Relaxed structures: AgGaGeSe4

In AgGaGeSe4, every Ag atom was replaced by Li, Na or Au. Each began in the structure of AgGaGeSe4, and the atoms and the lattice relaxed within its symmetry.

AgGaGeSe4 (I-4), relaxed in PBEsol (GPAW):
{"group": "I-4", "cell": {"a": 5.681, "c": 10.594}, "sites": [["Ag", "2a", 0, 0, 0], ["Ga", "2d", 0, 0.5, 0.75], ["Ge", "2b", 0, 0, 0.5], ["Se", "8g", 0.2175, 0.2507, 0.361]]}

AgGaGeSe4 (I-4), relaxed in LDA (Quantum ESPRESSO):
{"group": "I-4", "cell": {"a": 5.581, "c": 10.512}, "sites": [["Ag", "2a", 0, 0, 0], ["Ga", "2d", 0, 0.5, 0.75], ["Ge", "2b", 0, 0, 0.5], ["Se", "8g", 0.2165, 0.2541, 0.36]]}

AgGaGeSe4 (I-4), relaxed in GAM (VASP):
{"group": "I-4", "cell": {"a": 6.083, "c": 10.699}, "sites": [["Ag", "2a", 0, 0, 0], ["Ga", "2d", 0, 0.5, 0.75], ["Ge", "2b", 0, 0, 0.5], ["Se", "8g", 0.2248, 0.2253, 0.3647]]}

AgGaGeSe4 (I-4), relaxed in r2SCANh (VASP):
{"group": "I-4", "cell": {"a": 5.828, "c": 10.461}, "sites": [["Ag", "2a", 0, 0, 0], ["Ga", "2d", 0, 0.5, 0.75], ["Ge", "2b", 0, 0, 0.5], ["Se", "8g", 0.2236, 0.2351, 0.3633]]}

AgGaGeSe4 (I-4), relaxed in vdW-DF-C09 (SIESTA):
{"group": "I-4", "cell": {"a": 5.747, "c": 10.704}, "sites": [["Ag", "2a", 0, 0, 0], ["Ga", "2d", 0, 0.5, 0.75], ["Ge", "2b", 0, 0, 0.5], ["Se", "8g", 0.2157, 0.252, 0.3591]]}

LiGaGeSe4 (I-4), relaxed in GAM (VASP):
{"group": "I-4", "cell": {"a": 5.965, "c": 10.641}, "sites": [["Ga", "2d", 0, 0.5, 0.75], ["Ge", "2b", 0, 0, 0.5], ["Li", "2a", 0, 0, 0], ["Se", "8g", 0.229, 0.2341, 0.3678]]}

LiGaGeSe4 (I-4), relaxed in r2SCAN (VASP):
{"group": "I-4", "cell": {"a": 5.788, "c": 10.397}, "sites": [["Ga", "2d", 0, 0.5, 0.75], ["Ge", "2b", 0, 0, 0.5], ["Li", "2a", 0, 0, 0], ["Se", "8g", 0.2288, 0.2408, 0.3663]]}

LiGaGeSe4 (I-4), relaxed in r2SCANh (VASP):
{"group": "I-4", "cell": {"a": 5.786, "c": 10.352}, "sites": [["Ga", "2d", 0, 0.5, 0.75], ["Ge", "2b", 0, 0, 0.5], ["Li", "2a", 0, 0, 0], ["Se", "8g", 0.2291, 0.2396, 0.3666]]}

LiGaGeSe4 (I-4), relaxed in HSE06 (VASP):
{"group": "I-4", "cell": {"a": 5.806, "c": 10.395}, "sites": [["Ga", "2d", 0, 0.5, 0.75], ["Ge", "2b", 0, 0, 0.5], ["Li", "2a", 0, 0, 0], ["Se", "8g", 0.2293, 0.2385, 0.367]]}

NaGaGeSe4 (I-4), relaxed in GAM (VASP):
{"group": "I-4", "cell": {"a": 6.514, "c": 9.804}, "sites": [["Ga", "2d", 0, 0.5, 0.75], ["Ge", "2b", 0, 0, 0.5], ["Na", "2a", 0, 0, 0], ["Se", "8g", 0.2033, 0.7749, 0.6394]]}

NaGaGeSe4 (I-4), relaxed in r2SCAN (VASP):
{"group": "I-4", "cell": {"a": 6.45, "c": 9.198}, "sites": [["Ga", "2d", 0, 0.5, 0.75], ["Ge", "2b", 0, 0, 0.5], ["Na", "2a", 0, 0, 0], ["Se", "8g", 0.2055, 0.775, 0.6432]]}

NaGaGeSe4 (I-4), relaxed in r2SCANh (VASP):
{"group": "I-4", "cell": {"a": 6.437, "c": 9.168}, "sites": [["Ga", "2d", 0, 0.5, 0.75], ["Ge", "2b", 0, 0, 0.5], ["Na", "2a", 0, 0, 0], ["Se", "8g", 0.2048, 0.775, 0.6429]]}

NaGaGeSe4 (I-4), relaxed in HSE06 (VASP):
{"group": "I-4", "cell": {"a": 6.44, "c": 9.345}, "sites": [["Ga", "2d", 0, 0.5, 0.75], ["Ge", "2b", 0, 0, 0.5], ["Na", "2a", 0, 0, 0], ["Se", "8g", 0.2034, 0.7747, 0.642]]}

AuGaGeSe4 (I-4), relaxed in PBEsol (GPAW):
{"group": "I-4", "cell": {"a": 5.625, "c": 10.71}, "sites": [["Au", "2a", 0, 0, 0], ["Ga", "2d", 0, 0.5, 0.75], ["Ge", "2b", 0, 0, 0.5], ["Se", "8g", 0.217, 0.2553, 0.3614]]}

AuGaGeSe4 (I-4), relaxed in LDA (Quantum ESPRESSO):
{"group": "I-4", "cell": {"a": 5.535, "c": 10.606}, "sites": [["Au", "2a", 0, 0, 0], ["Ga", "2d", 0, 0.5, 0.75], ["Ge", "2b", 0, 0, 0.5], ["Se", "8g", 0.2164, 0.2583, 0.3604]]}

AuGaGeSe4 (I-4), relaxed in GAM (VASP):
{"group": "I-4", "cell": {"a": 5.952, "c": 10.94}, "sites": [["Au", "2a", 0, 0, 0], ["Ga", "2d", 0, 0.5, 0.75], ["Ge", "2b", 0, 0, 0.5], ["Se", "8g", 0.2254, 0.2342, 0.366]]}

AuGaGeSe4 (I-4), relaxed in r2SCAN (VASP):
{"group": "I-4", "cell": {"a": 5.717, "c": 10.71}, "sites": [["Au", "2a", 0, 0, 0], ["Ga", "2d", 0, 0.5, 0.75], ["Ge", "2b", 0, 0, 0.5], ["Se", "8g", 0.2234, 0.2447, 0.3639]]}

AuGaGeSe4 (I-4), relaxed in r2SCANh (VASP):
{"group": "I-4", "cell": {"a": 5.706, "c": 10.679}, "sites": [["Au", "2a", 0, 0, 0], ["Ga", "2d", 0, 0.5, 0.75], ["Ge", "2b", 0, 0, 0.5], ["Se", "8g", 0.2232, 0.2433, 0.3641]]}

AuGaGeSe4 (I-4), relaxed in HSE06 (VASP):
{"group": "I-4", "cell": {"a": 5.729, "c": 10.716}, "sites": [["Au", "2a", 0, 0, 0], ["Ga", "2d", 0, 0.5, 0.75], ["Ge", "2b", 0, 0, 0.5], ["Se", "8g", 0.2236, 0.242, 0.3646]]}

AuGaGeSe4 (I-4), relaxed in vdW-DF-C09 (SIESTA):
{"group": "I-4", "cell": {"a": 5.677, "c": 10.853}, "sites": [["Au", "2a", 0, 0, 0], ["Ga", "2d", 0, 0.5, 0.75], ["Ge", "2b", 0, 0, 0.5], ["Se", "8g", 0.2147, 0.2572, 0.3593]]}

NaGaGeSe4 (I-4), held on the lattice of AgGaGeSe4, relaxed in PBEsol (GPAW):
{"group": "I-4", "cell": {"a": 5.682, "c": 10.594}, "sites": [["Ga", "2d", 0, 0.5, 0.75], ["Ge", "2b", 0, 0, 0.5], ["Na", "2a", 0, 0, 0], ["Se", "8g", 0.2056, 0.2429, 0.3551]]}

NaGaGeSe4 (I-4), held on the lattice of AgGaGeSe4, relaxed in GAM (VASP):
{"group": "I-4", "cell": {"a": 6.082, "c": 10.701}, "sites": [["Ga", "2d", 0, 0.5, 0.75], ["Ge", "2b", 0, 0, 0.5], ["Na", "2a", 0, 0, 0], ["Se", "8g", 0.2191, 0.2201, 0.3618]]}

NaGaGeSe4 (I-4), held on the lattice of AgGaGeSe4, relaxed in r2SCAN (VASP):
{"group": "I-4", "cell": {"a": 5.828, "c": 10.503}, "sites": [["Ga", "2d", 0, 0.5, 0.75], ["Ge", "2b", 0, 0, 0.5], ["Na", "2a", 0, 0, 0], ["Se", "8g", 0.2154, 0.2302, 0.3589]]}

NaGaGeSe4 (I-4), held on the lattice of AgGaGeSe4, relaxed in r2SCANh (VASP):
{"group": "I-4", "cell": {"a": 5.828, "c": 10.459}, "sites": [["Ga", "2d", 0, 0.5, 0.75], ["Ge", "2b", 0, 0, 0.5], ["Na", "2a", 0, 0, 0], ["Se", "8g", 0.2159, 0.2288, 0.3592]]}

NaGaGeSe4 (I-4), held on the lattice of AgGaGeSe4, relaxed in HSE06 (VASP):
{"group": "I-4", "cell": {"a": 5.858, "c": 10.502}, "sites": [["Ga", "2d", 0, 0.5, 0.75], ["Ge", "2b", 0, 0, 0.5], ["Na", "2a", 0, 0, 0], ["Se", "8g", 0.2159, 0.227, 0.3593]]}
